Relaxed crystal structures

BiTeCl (Pmmn), relaxed in r2SCAN+rVV10:
{"group": "Pmmn", "origin": 2, "cell": {"a": 6.236, "b": 4.201, "c": 7.797}, "sites": [["Bi", "2b", 0.25, 0.75, 0.1338], ["Te", "2a", 0.25, 0.25, 0.8453], ["Cl", "2a", 0.25, 0.25, 0.3728]]}

SbTeCl (Pmn21), relaxed in r2SCAN+rVV10:
{"group": "Pmn2_1", "cell": {"a": 4.096, "b": 7.692, "c": 6.105}, "sites": [["Sb", "2a", 0, 0.1251, 0.29], ["Te", "2a", 0.5, 0.8417, 0.2678], ["Cl", "2a", 0.5, 0.3659, 0.2979]]}

HfTeCl2 (Immm), relaxed in PBE:
{"group": "Immm", "cell": {"a": 5.578, "b": 3.708, "c": 12.877}, "sites": [["Hf", "2a", 0, 0, 0], ["Te", "2b", 0.5, 0, 0], ["Cl", "4j", 0.5, 0, 0.365]]}

BiTeCl (P21/m), relaxed in r2SCAN+rVV10:
{"group": "P2_1/m", "cell": {"a": 7.341, "b": 4.255, "c": 6.491, "beta": 87.99}, "sites": [["Bi", "2e", 0.2589, 0.25, -0.0003], ["Te", "2e", 0.6015, 0.25, 0.7196], ["Cl", "2e", 0.9173, 0.25, 0.247]]}

Pd2TeCl2 (Ibam), relaxed in PBE:
{"group": "Ibam", "cell": {"a": 4.929, "b": 17.673, "c": 6.678}, "sites": [["Pd", "8j", 0.2851, 0.0781, 0], ["Te", "4a", 0, 0, 0.25], ["Cl", "8g", 0, 0.3471, 0.25]]}

Pt2TeCl2 (Ibam), relaxed in PBE:
{"group": "Ibam", "cell": {"a": 4.935, "b": 17.611, "c": 6.687}, "sites": [["Pt", "8j", 0.2813, 0.077, 0], ["Te", "4a", 0, 0, 0.25], ["Cl", "8g", 0, 0.3481, 0.25]]}

Pt2TeCl2 (Ibam), relaxed in r2SCAN+rVV10:
{"group": "Ibam", "cell": {"a": 4.729, "b": 15.838, "c": 6.644}, "sites": [["Pt", "8j", 0.2824, 0.0864, 0], ["Te", "4a", 0, 0, 0.25], ["Cl", "8g", 0, 0.3291, 0.25]]}

Pd2TeCl2 (Ibam), relaxed in r2SCAN+rVV10:
{"group": "Ibam", "cell": {"a": 4.639, "b": 16.208, "c": 6.65}, "sites": [["Pd", "8j", 0.2883, 0.0865, 0], ["Te", "4a", 0, 0, 0.25], ["Cl", "8g", 0, 0.3298, 0.25]]}

Pd2TeCl2 (C2/c), relaxed in r2SCAN+rVV10:
{"group": "C2/c", "cell": {"a": 14.79, "b": 4.908, "c": 6.676, "beta": 104.46}, "sites": [["Pd", "8f", 0.0942, 0.2823, 0.0466], ["Te", "4e", 0, 0.0085, 0.25], ["Cl", "8f", 0.1839, 0.514, 0.34]]}
